Relaxed crystal structures

AgTaS2 (P63/mmc), relaxed in r2SCAN:
{"group": "P6_3/mmc", "cell": {"a": 3.324, "c": 15.797}, "sites": [["Ag", "2a", 0, 0, 0], ["Ta", "2c", "1/3", "2/3", 0.25], ["S", "4e", 0, 0, 0.152]]}

SnTaS2 (P63/mmc), relaxed in r2SCAN:
{"group": "P6_3/mmc", "cell": {"a": 3.328, "c": 17.54}, "sites": [["Sn", "2a", 0, 0, 0], ["Ta", "2c", "1/3", "2/3", 0.25], ["S", "4e", 0, 0, 0.1616]]}

InTaS2 (P63/mmc), relaxed in r2SCAN:
{"group": "P6_3/mmc", "cell": {"a": 3.312, "c": 17.654}, "sites": [["In", "2a", 0, 0, 0], ["Ta", "2c", "1/3", "2/3", 0.25], ["S", "4e", 0, 0, 0.1619]]}

BiNbSe2 (P63/mmc), relaxed in r2SCAN:
{"group": "P6_3/mmc", "cell": {"a": 3.507, "c": 18.361}, "sites": [["Bi", "2a", 0, 0, 0], ["Nb", "2c", "1/3", "2/3", 0.25], ["Se", "4e", 0, 0, 0.1611]]}

BiVS2 (P63/mmc), relaxed in r2SCAN:
{"group": "P6_3/mmc", "cell": {"a": 3.374, "c": 16.961}, "sites": [["Bi", "2a", 0, 0, 0], ["V", "2c", "1/3", "2/3", 0.25], ["S", "4e", 0, 0, 0.1668]]}

SnNbSe2 (P63/mmc), relaxed in r2SCAN:
{"group": "P6_3/mmc", "cell": {"a": 3.455, "c": 18.344}, "sites": [["Sn", "2a", 0, 0, 0], ["Nb", "2c", "1/3", "2/3", 0.25], ["Se", "4e", 0, 0, 0.1597]]}

BiNbS2 (P63/mmc), relaxed in PBEsol:
{"group": "P6_3/mmc", "cell": {"a": 3.357, "c": 17.351}, "sites": [["Bi", "2a", 0, 0, 0], ["Nb", "2c", "1/3", "2/3", 0.25], ["S", "4e", 0, 0, 0.1622]]}
